Relaxed structures from a DFT study of the gas-phase reaction HfCp2Cl2 + HOSiH2OSiH2OH → Hf(OSiH2OSiH2OH)CpCl2 + CpH; second reactant: a molecular model of a pair of neighbouring silanols, surface modeled: silica

They can include metastable forms and fragments. Learned potentials proposed many of the starting structures.

A free molecule (10 C, 2 Cl, 10 H and 1 Hf atoms, singlet), relaxed in ωB97X-D3(BJ):
23
pbc="F F F"
Hf 0.112 0.495 0.451
C -0.683 0.597 -1.899
H -1.668 0.197 -2.137
C -0.394 1.941 -1.551
H -1.125 2.737 -1.426
C 0.993 2.047 -1.317
H 1.522 2.937 -0.978
C 1.579 0.773 -1.557
H 2.634 0.527 -1.446
C 0.548 -0.118 -1.927
H 0.674 -1.169 -2.184
C -0.713 -0.907 2.363
H -0.903 -0.395 3.306
C 0.511 -1.484 1.96
H 1.432 -1.497 2.54
C 0.358 -1.968 0.637
H 1.127 -2.465 0.046
C -0.99 -1.731 0.241
H -1.437 -2.01 -0.712
C -1.646 -1.07 1.302
H -2.676 -0.715 1.301
Cl -1.386 2.124 1.399
Cl 2.131 1.153 1.586

A free molecule (5 C, 2 Cl, 10 H, 1 Hf, 3 O and 2 Si atoms, singlet), relaxed in ωB97X-D3(BJ):
23
pbc="F F F"
Hf 1.456 -0.033 0.543
C -0.528 0.505 1.935
H -0.949 1.507 1.851
C -0.882 -0.605 1.13
H -1.621 -0.597 0.329
C -0.076 -1.707 1.524
H -0.092 -2.703 1.079
C 0.764 -1.279 2.586
H 1.512 -1.886 3.094
C 0.49 0.089 2.835
H 0.992 0.721 3.569
Cl 3.591 -0.953 0.951
Cl 1.844 2.316 0.384
O 1.046 -0.573 -1.268
Si -0.036 -1.145 -2.349
H -0.645 -2.39 -1.819
H 0.647 -1.388 -3.639
O -1.238 -0.058 -2.558
Si -1.447 1.563 -2.438
H -2.869 1.831 -2.729
H -0.533 2.245 -3.388
O -1.149 2.086 -0.909
H -0.278 2.453 -0.71

The products' complex (10 C, 2 Cl, 16 H, 1 Hf, 3 O and 2 Si atoms, singlet), relaxed in ωB97X-D3(BJ):
34
pbc="F F F"
Hf 0.412 -0.284 1.257
C -0.137 -1.039 3.576
H 0.319 -0.483 4.394
C -1.368 -0.733 2.949
H -2.027 0.095 3.21
C -1.565 -1.658 1.891
H -2.416 -1.685 1.209
C -0.455 -2.538 1.868
H -0.291 -3.342 1.152
C 0.427 -2.155 2.907
H 1.388 -2.615 3.132
C 2.526 0.768 -1.97
H 3.519 1.047 -2.369
C 1.454 0.89 -3.015
H 1.444 0.327 -3.95
C 0.535 1.795 -2.616
H -0.352 2.102 -3.175
C 0.927 2.321 -1.296
H 0.385 3.089 -0.739
C 2.078 1.729 -0.904
H 2.632 1.933 0.012
Cl 0.593 1.961 2.281
Cl 2.772 -0.658 1.43
O 0.284 -0.993 -0.584
H 2.621 -0.26 -1.581
Si -0.796 -1.475 -1.675
H -0.226 -1.599 -3.032
H -1.407 -2.767 -1.262
O -2.034 -0.375 -1.728
Si -2.463 0.896 -0.835
H -2.419 2.171 -1.582
H -3.805 0.672 -0.252
O -1.364 1.007 0.429
H -1.189 1.856 0.868

The reactants' complex (10 C, 2 Cl, 16 H, 1 Hf, 3 O and 2 Si atoms, singlet), relaxed in ωB97X-D3(BJ):
34
pbc="F F F"
Hf -0.561 -1.075 -0.165
C -0.338 -0.847 -2.609
H -1.009 -1.419 -3.251
C -0.561 0.475 -2.136
H -1.446 1.083 -2.314
C 0.541 0.85 -1.341
H 0.655 1.794 -0.812
C 1.467 -0.231 -1.334
H 2.424 -0.239 -0.811
C 0.936 -1.266 -2.137
H 1.415 -2.22 -2.351
C 0.41 -3.335 0.129
H 1.456 -3.5 -0.128
C -0.707 -3.484 -0.745
H -0.669 -3.776 -1.794
C -1.877 -3.196 -0.007
H -2.894 -3.188 -0.396
C -1.492 -2.867 1.32
H -2.162 -2.554 2.12
C -0.085 -2.979 1.407
H 0.518 -2.773 2.289
Cl -2.805 -0.169 -0.042
Cl 0.262 0.103 1.796
O -1.722 2.929 0.02
H -2.028 2.035 0.225
Si -0.821 3.758 1.105
H -1.061 3.271 2.487
H -1.185 5.184 0.955
O 0.776 3.618 0.761
Si 2.221 3.324 1.469
H 3.201 4.32 0.987
H 2.037 3.4 2.941
O 2.821 1.86 1.029
H 2.281 1.116 1.334
